Relaxed structures from a DFT study of Cu on Ge's site at the 90° Shockley partial in Ge (Fd-3m)

They can include metastable forms and reference structures, such as a clean host or a free molecule. Learned potentials proposed many of the starting structures, and made any amorphous part.

The defect in the dipole's cell (CuGe575, charge -1), relaxed in r2SCAN:
576
Lattice="19.6782 -19.7375 0.0104 21.9969 19.7375 -0.0297 0 0 16.0607" pbc="T T T"
Ge 20.514 -16.854 0.013
Ge 22.793 -16.015 0.011
Ge 15.722 -13.571 0.039
Ge 22.694 -13.557 0.009
Ge 18.039 -12.74 0.017
Ge 24.973 -12.69 0.006
Ge 11.001 -10.298 0.018
Ge 18.018 -10.271 0.013
Ge 24.947 -10.248 0.003
Ge 13.339 -9.455 0.002
Ge 20.339 -9.45 0.007
Ge 20.373 -6.987 0.008
Ge 27.269 -6.991 -0.006
Ge 15.73 -6.159 0.003
Ge 22.697 -6.162 0.003
Ge 29.576 -6.188 0.017
Ge 8.612 -6.143 0.009
Ge 15.833 -3.69 0.003
Ge 22.804 -3.701 0.003
Ge 29.613 -3.743 0.027
Ge 3.831 -2.878 0.021
Ge 18.206 -2.879 0.002
Ge 25.134 -2.876 -0.006
Ge 18.521 -0.427 0.009
Ge 1.133 0.415 0.032
Ge 20.855 0.417 -0.011
Ge 7.673 2.919 -0.006
Ge 21.149 2.869 0
Ge 14.357 3.019 0.017
Ge 23.496 3.699 -0.001
Ge 37.824 3.694 -0.011
Ge 16.66 3.765 0.003
Ge 30.67 6.069 0.025
Ge 16.721 6.201 0.006
Ge 23.61 6.16 -0.002
Ge 19.027 7.006 -0.002
Ge 25.954 6.969 0.003
Ge 25.985 9.44 -0.002
Ge 12.158 9.459 -0.014
Ge 19.047 9.454 0
Ge 14.459 10.257 0.023
Ge 21.353 10.278 -0.008
Ge 28.319 10.257 0.012
Ge 21.317 12.734 -0.011
Ge 28.29 12.736 -0.004
Ge 16.722 13.506 -0.018
Ge 23.622 13.562 -0.011
Ge 23.525 16.022 -0.012
Ge 18.905 16.82 -0.012
Ge 3.497 -0.414 0.081
Ge 7.95 0.45 0.071
Ge 30.614 3.56 0.113
Ge 33.017 6.941 0.055
Ge 14.433 12.689 0.056
Ge 31.919 -2.966 0.155
Ge 35.549 2.808 0.2
Ge 13.924 0.641 0.274
Ge 32.476 -0.626 0.706
Ge 11.604 0.649 1.304
Ge 34.809 -0.634 1.715
Ge 11.042 3.001 1.841
Ge 12.197 -6.083 1.944
Ge 12.233 -3.579 1.875
Ge 24.338 0.406 1.938
Ge 8.716 7.07 1.937
Ge 17.068 -16.846 2.015
Ge 19.356 -16.013 2.021
Ge 19.233 -13.556 2.017
Ge 26.124 -13.524 1.998
Ge 14.435 -12.794 2.017
Ge 21.534 -12.73 2.014
Ge 14.507 -10.304 2.011
Ge 21.5 -10.273 2.011
Ge 28.376 -10.246 1.982
Ge 16.835 -9.456 2.019
Ge 30.69 -9.492 2.001
Ge 9.839 -9.431 2.027
Ge 23.802 -9.439 2.012
Ge 30.682 -7.073 2.008
Ge 16.878 -6.979 2.022
Ge 23.83 -6.989 2.01
Ge 9.841 -6.925 2.014
Ge 19.22 -6.165 2.017
Ge 26.139 -6.172 2.002
Ge 5.034 -3.69 2.035
Ge 19.329 -3.7 2.021
Ge 26.229 -3.721 2.004
Ge 35.221 -3.02 2.003
Ge 21.677 -2.873 2.009
Ge 28.536 -2.917 2.039
Ge 7.356 -2.827 2.044
Ge 14.678 -2.817 1.988
Ge 28.801 -0.465 1.961
Ge 21.968 -0.419 1.99
Ge 17.491 0.423 2.039
Ge 39.382 0.423 1.987
Ge 4.268 2.888 2.014
Ge 17.717 2.88 2.015
Ge 24.653 2.86 1.995
Cu 34.102 3.516 1.964
Ge 27.044 3.639 1.99
Ge 20.039 3.704 2.011
Ge 6.513 3.771 1.979
Ge 13.272 3.899 1.998
Ge 34.157 5.889 2.007
Ge 27.133 6.122 1.998
Ge 20.146 6.161 2.007
Ge 13.298 6.304 2.011
Ge 29.498 6.913 2.039
Ge 15.609 7.035 2.014
Ge 22.467 6.991 2.005
Ge 29.51 9.419 2.016
Ge 15.611 9.462 2.026
Ge 22.501 9.453 2.004
Ge 17.905 10.281 2.008
Ge 24.823 10.276 2.003
Ge 17.866 12.724 2.006
Ge 24.796 12.744 2.001
Ge 20.158 13.546 2
Ge 27.117 13.578 2.004
Ge 20.059 15.992 1.992
Ge 22.334 16.845 1.993
Ge 22.023 19.308 2.002
Ge 32.969 -6.277 2.101
Ge 15.177 -0.386 2.085
Ge 4.671 0.435 2.087
Ge 31.847 2.759 2.133
Ge 32.954 -3.855 2.159
Ge 7.084 -0.355 2.196
Ge 31.057 0.406 2.405
Ge 11.74 -0.358 3.608
Ge 35.791 0.369 3.804
Ge 35.487 2.836 3.775
Ge 11.13 -2.766 3.91
Ge 38.182 -0.451 3.93
Ge 27.658 0.382 3.935
Ge 9.889 3.856 3.862
Ge 9.872 6.279 3.921
Ge 20.522 -16.849 4.029
Ge 22.799 -16.007 4.032
Ge 15.715 -13.586 3.992
Ge 22.689 -13.556 4.022
Ge 18.035 -12.753 4.018
Ge 24.977 -12.725 4.016
Ge 10.998 -10.3 4.034
Ge 18.018 -10.285 4.017
Ge 24.938 -10.281 4.014
Ge 20.338 -9.46 4.018
Ge 27.231 -9.463 3.998
Ge 13.329 -9.429 4.002
Ge 20.375 -6.998 4.018
Ge 27.234 -7.036 4.008
Ge 13.35 -6.926 3.986
Ge 29.544 -6.303 4.013
Ge 22.694 -6.166 4.016
Ge 8.682 -6.055 4.033
Ge 15.711 -6.13 4.026
Ge 29.57 -3.898 4.022
Ge 36.335 -3.77 4.037
Ge 22.8 -3.709 4.013
Ge 15.789 -3.649 4.035
Ge 8.669 -3.534 4.025
Ge 3.802 -2.888 4.032
Ge 18.183 -2.863 4.03
Ge 25.121 -2.884 4.007
Ge 3.478 -0.423 4.038
Ge 25.349 -0.428 3.986
Ge 1.153 0.425 4.011
Ge 20.873 0.415 4.034
Ge 28.152 2.816 4.042
Ge 14.293 2.908 3.982
Ge 21.162 2.87 4.016
Ge 7.622 3.019 4.015
Ge 16.605 3.711 4.019
Ge 23.51 3.695 4.004
Ge 37.798 3.676 3.972
Ge 16.698 6.165 4.021
Ge 23.623 6.163 4.008
Ge 33.011 6.939 3.953
Ge 19.009 6.983 4.013
Ge 25.969 6.975 4.001
Ge 12.161 7.074 4.015
Ge 19.037 9.434 4.012
Ge 12.152 9.493 4.021
Ge 26.004 9.456 4.006
Ge 14.467 10.247 4.041
Ge 21.342 10.266 4.013
Ge 28.343 10.291 4.013
Ge 21.308 12.722 4.011
Ge 28.338 12.788 4.007
Ge 16.72 13.526 4.024
Ge 23.61 13.551 4.007
Ge 23.504 16.009 4
Ge 18.908 16.839 3.993
Ge 18.501 -0.41 4.087
Ge 14.034 0.445 4.064
Ge 30.587 3.549 4.085
Ge 30.662 6.063 4.074
Ge 14.449 12.669 4.073
Ge 31.799 -2.997 4.179
Ge 8.049 0.63 4.299
Ge 31.235 -0.642 4.69
Ge 10.359 0.64 5.341
Ge 28.921 -0.642 5.743
Ge 34.897 -0.429 5.934
Ge 39.353 0.41 5.935
Ge 10.923 2.983 5.87
Ge 34.311 3.664 5.91
Ge 17.021 -16.865 6.017
Ge 19.325 -16.026 6.031
Ge 19.217 -13.565 6.028
Ge 26.122 -13.507 6.038
Ge 14.544 -12.752 6.009
Ge 21.524 -12.742 6.031
Ge 14.52 -10.271 6.007
Ge 21.489 -10.284 6.029
Ge 28.385 -10.254 6
Ge 16.853 -9.451 6.022
Ge 23.793 -9.457 6.022
Ge 30.686 -9.456 6.037
Ge 9.835 -9.437 6.037
Ge 16.888 -6.981 6.021
Ge 23.815 -7.009 6.024
Ge 30.68 -7.035 6.044
Ge 9.84 -6.934 6.04
Ge 19.229 -6.169 6.024
Ge 26.121 -6.203 6.017
Ge 12.191 -6.091 6.01
Ge 26.183 -3.767 6.019
Ge 5.016 -3.711 6.03
Ge 19.341 -3.707 6.024
Ge 12.22 -3.589 5.986
Ge 28.485 -3.019 6.004
Ge 21.687 -2.875 6.022
Ge 35.168 -2.904 6.016
Ge 7.318 -2.822 6.021
Ge 21.984 -0.423 6.035
Ge 24.316 0.42 6.014
Ge 4.272 2.902 6.029
Ge 17.703 2.872 6.03
Ge 24.626 2.873 6.027
Ge 13.233 3.744 5.998
Ge 20.035 3.696 6.02
Ge 26.995 3.682 6.021
Ge 6.524 3.796 6.044
Ge 34.215 6.142 5.975
Ge 13.267 6.19 6.007
Ge 20.143 6.158 6.021
Ge 27.112 6.152 6.022
Ge 15.575 6.992 6.03
Ge 22.469 6.98 6.016
Ge 29.471 6.955 6.038
Ge 8.733 7.05 5.956
Ge 15.594 9.432 6.045
Ge 22.5 9.442 6.018
Ge 29.499 9.445 6.03
Ge 17.897 10.249 6.02
Ge 24.823 10.263 6.015
Ge 17.869 12.691 6.016
Ge 24.79 12.73 6.012
Ge 20.15 13.554 6.015
Ge 27.109 13.559 6.013
Ge 20.059 16.011 6.009
Ge 22.341 16.852 6.008
Ge 22.039 19.319 5.981
Ge 32.981 -6.26 6.087
Ge 32.954 -3.838 6.137
Ge 14.632 -2.815 6.068
Ge 6.804 -0.383 6.13
Ge 4.502 0.434 6.068
Ge 17.32 0.428 6.096
Ge 31.979 2.815 6.093
Ge 14.894 -0.348 6.203
Ge 32.609 0.402 6.409
Ge 10.227 -0.389 7.621
Ge 27.952 0.344 7.848
Ge 10.851 -2.802 7.917
Ge 36.043 0.393 7.914
Ge 9.893 3.844 7.911
Ge 20.502 -16.853 8.044
Ge 22.788 -16.014 8.044
Ge 15.726 -13.561 8.032
Ge 22.691 -13.556 8.039
Ge 18.047 -12.738 8.04
Ge 24.973 -12.69 8.037
Ge 11.006 -10.305 8.042
Ge 18.016 -10.27 8.037
Ge 24.946 -10.247 8.033
Ge 13.343 -9.462 8.021
Ge 20.339 -9.451 8.037
Ge 27.249 -9.43 8.008
Ge 13.375 -6.971 8
Ge 20.373 -6.987 8.038
Ge 27.27 -6.989 8.024
Ge 15.729 -6.163 8.032
Ge 22.697 -6.163 8.033
Ge 29.578 -6.186 8.047
Ge 8.611 -6.142 8.043
Ge 36.319 -3.785 8.003
Ge 8.527 -3.666 8.032
Ge 15.832 -3.692 8.033
Ge 22.806 -3.701 8.034
Ge 18.204 -2.881 8.032
Ge 25.138 -2.876 8.024
Ge 18.52 -0.428 8.04
Ge 25.524 -0.431 7.958
Ge 38.344 -0.433 7.981
Ge 20.854 0.415 8.021
Ge 28.212 2.814 7.981
Ge 35.521 2.828 7.983
Ge 7.675 2.92 8.025
Ge 21.147 2.868 8.035
Ge 14.356 3.02 8.047
Ge 23.494 3.699 8.033
Ge 37.824 3.711 8.007
Ge 16.659 3.765 8.034
Ge 30.649 6.086 8.039
Ge 16.72 6.201 8.037
Ge 23.61 6.16 8.031
Ge 9.865 6.266 7.965
Ge 33 6.921 8.007
Ge 12.165 7.04 8.009
Ge 19.027 7.007 8.03
Ge 25.954 6.971 8.031
Ge 25.983 9.441 8.03
Ge 12.159 9.462 8.016
Ge 19.047 9.455 8.032
Ge 21.352 10.28 8.025
Ge 28.317 10.256 8.039
Ge 21.315 12.737 8.022
Ge 28.29 12.736 8.028
Ge 16.72 13.515 8.012
Ge 23.62 13.564 8.02
Ge 23.522 16.025 8.018
Ge 18.894 16.838 8.011
Ge 29.613 -3.74 8.053
Ge 3.829 -2.876 8.052
Ge 3.495 -0.412 8.112
Ge 1.129 0.418 8.061
Ge 7.95 0.452 8.102
Ge 30.63 3.585 8.055
Ge 14.46 10.259 8.054
Ge 14.433 12.692 8.086
Ge 31.924 -2.976 8.18
Ge 13.924 0.641 8.305
Ge 32.485 -0.629 8.695
Ge 11.604 0.65 9.334
Ge 34.795 -0.616 9.751
Ge 12.232 -3.581 9.906
Ge 11.043 3.002 9.871
Ge 17.033 -16.854 10.049
Ge 19.227 -13.555 10.048
Ge 26.123 -13.522 10.029
Ge 14.502 -12.803 10.049
Ge 21.532 -12.731 10.045
Ge 14.496 -10.303 10.041
Ge 21.499 -10.273 10.041
Ge 28.378 -10.244 10.012
Ge 16.836 -9.468 10.05
Ge 30.692 -9.488 10.032
Ge 23.803 -9.438 10.042
Ge 30.685 -7.069 10.039
Ge 23.834 -6.985 10.041
Ge 9.843 -6.934 10.044
Ge 19.217 -6.172 10.048
Ge 26.144 -6.166 10.033
Ge 12.197 -6.088 9.974
Ge 26.239 -3.712 10.035
Ge 35.222 -3.007 10.036
Ge 21.676 -2.876 10.039
Ge 14.676 -2.819 10.018
Ge 21.968 -0.421 10.021
Ge 28.811 -0.444 9.99
Ge 24.342 0.405 9.967
Ge 39.366 0.422 10.016
Ge 4.267 2.89 10.043
Ge 17.714 2.879 10.046
Ge 24.66 2.859 10.025
Ge 34.167 3.529 10.029
Ge 27.059 3.641 10.02
Ge 20.035 3.704 10.041
Ge 6.514 3.773 10.009
Ge 13.273 3.9 10.028
Ge 34.155 6.049 10.027
Ge 27.131 6.124 10.028
Ge 20.145 6.161 10.038
Ge 13.298 6.305 10.041
Ge 15.609 7.037 10.045
Ge 22.467 6.992 10.036
Ge 8.717 7.072 9.968
Ge 29.508 9.421 10.046
Ge 22.5 9.453 10.035
Ge 17.904 10.284 10.038
Ge 24.822 10.278 10.034
Ge 17.863 12.729 10.036
Ge 24.795 12.745 10.032
Ge 20.153 13.557 10.03
Ge 27.116 13.578 10.034
Ge 20.049 16.008 10.021
Ge 22.329 16.849 10.022
Ge 22.017 19.312 10.031
Ge 19.334 -16.013 10.052
Ge 9.842 -9.449 10.058
Ge 16.872 -6.987 10.052
Ge 32.972 -6.271 10.132
Ge 5.033 -3.689 10.065
Ge 19.326 -3.704 10.051
Ge 28.552 -2.907 10.071
Ge 7.354 -2.823 10.074
Ge 15.176 -0.387 10.115
Ge 4.67 0.437 10.118
Ge 17.489 0.422 10.069
Ge 31.707 2.77 10.146
Ge 29.495 6.916 10.069
Ge 15.611 9.464 10.056
Ge 32.955 -3.846 10.192
Ge 7.083 -0.353 10.227
Ge 31.108 0.356 10.446
Ge 11.74 -0.357 11.637
Ge 11.129 -2.766 11.94
Ge 35.765 0.359 11.867
Ge 9.89 3.857 11.892
Ge 24.976 -12.725 12.047
Ge 24.939 -10.281 12.045
Ge 27.232 -9.462 12.028
Ge 13.333 -9.436 12.044
Ge 20.375 -6.999 12.049
Ge 27.236 -7.034 12.039
Ge 13.348 -6.93 12.018
Ge 29.546 -6.3 12.044
Ge 22.695 -6.166 12.047
Ge 22.802 -3.708 12.043
Ge 25.125 -2.883 12.038
Ge 25.354 -0.426 12.016
Ge 38.178 -0.435 11.971
Ge 1.148 0.426 12.042
Ge 27.669 0.384 11.971
Ge 14.292 2.908 12.012
Ge 21.161 2.869 12.043
Ge 7.623 3.019 12.044
Ge 16.604 3.712 12.049
Ge 23.511 3.695 12.031
Ge 37.806 3.685 12.03
Ge 23.623 6.162 12.037
Ge 9.873 6.28 11.952
Ge 19.008 6.984 12.042
Ge 25.97 6.975 12.034
Ge 12.161 7.075 12.046
Ge 19.036 9.435 12.04
Ge 26.003 9.456 12.035
Ge 21.341 10.268 12.041
Ge 28.343 10.289 12.047
Ge 21.306 12.725 12.037
Ge 28.338 12.788 12.036
Ge 23.609 13.553 12.036
Ge 23.502 16.011 12.029
Ge 18.901 16.85 12.03
Ge 20.515 -16.849 12.057
Ge 22.796 -16.007 12.058
Ge 15.719 -13.583 12.061
Ge 22.688 -13.556 12.053
Ge 18.041 -12.753 12.056
Ge 11.005 -10.314 12.068
Ge 18.016 -10.285 12.054
Ge 20.339 -9.461 12.05
Ge 8.682 -6.056 12.06
Ge 15.71 -6.134 12.058
Ge 29.574 -3.894 12.057
Ge 36.331 -3.764 12.074
Ge 15.787 -3.652 12.065
Ge 8.669 -3.534 12.052
Ge 3.8 -2.887 12.061
Ge 18.181 -2.865 12.06
Ge 3.476 -0.423 12.067
Ge 18.499 -0.412 12.116
Ge 14.034 0.445 12.094
Ge 20.871 0.414 12.063
Ge 28.169 2.816 12.073
Ge 35.483 2.825 12.05
Ge 30.644 6.077 12.119
Ge 16.698 6.165 12.051
Ge 33.002 6.908 12.062
Ge 12.153 9.494 12.052
Ge 14.467 10.25 12.071
Ge 14.448 12.672 12.106
Ge 16.719 13.53 12.054
Ge 31.803 -2.995 12.217
Ge 30.62 3.574 12.2
Ge 8.049 0.631 12.33
Ge 31.249 -0.639 12.759
Ge 10.359 0.64 13.37
Ge 28.92 -0.638 13.787
Ge 10.922 2.983 13.9
Ge 28.384 -10.256 14.031
Ge 26.122 -6.201 14.047
Ge 12.191 -6.092 14.041
Ge 12.219 -3.589 14.015
Ge 28.487 -3.017 14.039
Ge 7.317 -2.822 14.049
Ge 34.9 -0.442 14.001
Ge 24.317 0.42 14.044
Ge 39.353 0.408 13.98
Ge 24.629 2.873 14.049
Ge 13.232 3.744 14.029
Ge 20.035 3.697 14.049
Ge 13.267 6.19 14.037
Ge 20.143 6.158 14.049
Ge 8.732 7.049 13.986
Ge 22.469 6.98 14.045
Ge 22.5 9.443 14.045
Ge 17.896 10.248 14.049
Ge 24.823 10.263 14.045
Ge 17.869 12.689 14.045
Ge 24.79 12.73 14.04
Ge 20.15 13.552 14.043
Ge 27.109 13.559 14.042
Ge 20.06 16.009 14.038
Ge 22.341 16.851 14.04
Ge 22.04 19.317 14.014
Ge 17.032 -16.866 14.066
Ge 19.331 -16.027 14.064
Ge 19.218 -13.566 14.07
Ge 26.122 -13.508 14.068
Ge 14.546 -12.751 14.076
Ge 21.524 -12.741 14.063
Ge 14.521 -10.271 14.053
Ge 21.49 -10.284 14.061
Ge 16.854 -9.451 14.06
Ge 23.794 -9.456 14.052
Ge 30.684 -9.458 14.067
Ge 9.837 -9.441 14.073
Ge 16.888 -6.981 14.054
Ge 23.816 -7.008 14.055
Ge 30.68 -7.037 14.076
Ge 9.841 -6.937 14.063
Ge 32.978 -6.26 14.12
Ge 19.229 -6.168 14.055
Ge 26.184 -3.765 14.051
Ge 5.015 -3.711 14.058
Ge 19.34 -3.707 14.054
Ge 21.687 -2.875 14.052
Ge 35.169 -2.912 14.063
Ge 14.632 -2.816 14.098
Ge 21.983 -0.423 14.063
Ge 4.501 0.433 14.098
Ge 17.319 0.428 14.126
Ge 4.272 2.901 14.056
Ge 17.703 2.872 14.058
Ge 27 3.681 14.054
Ge 6.522 3.796 14.071
Ge 34.221 6.137 14.092
Ge 27.114 6.151 14.055
Ge 15.574 6.991 14.059
Ge 29.473 6.953 14.1
Ge 15.594 9.431 14.075
Ge 29.5 9.444 14.063
Ge 32.953 -3.839 14.18
Ge 6.803 -0.383 14.158
Ge 14.893 -0.348 14.233
Ge 31.987 2.817 14.219
Ge 34.325 3.66 14.169
Ge 32.619 0.399 14.484
Ge 10.227 -0.39 15.65
Ge 10.851 -2.802 15.947
Ge 27.94 0.348 15.89
Ge 9.89 3.843 15.941
Ge 27.248 -9.43 16.038
Ge 13.376 -6.968 16.032
Ge 36.326 -3.799 16.039
Ge 38.353 -0.459 16.025
Ge 25.519 -0.433 15.988
Ge 36.078 0.401 15.958
Ge 28.206 2.816 16.016
Ge 9.864 6.265 15.995
Ge 12.164 7.039 16.039
Ge 8.527 -3.667 16.058
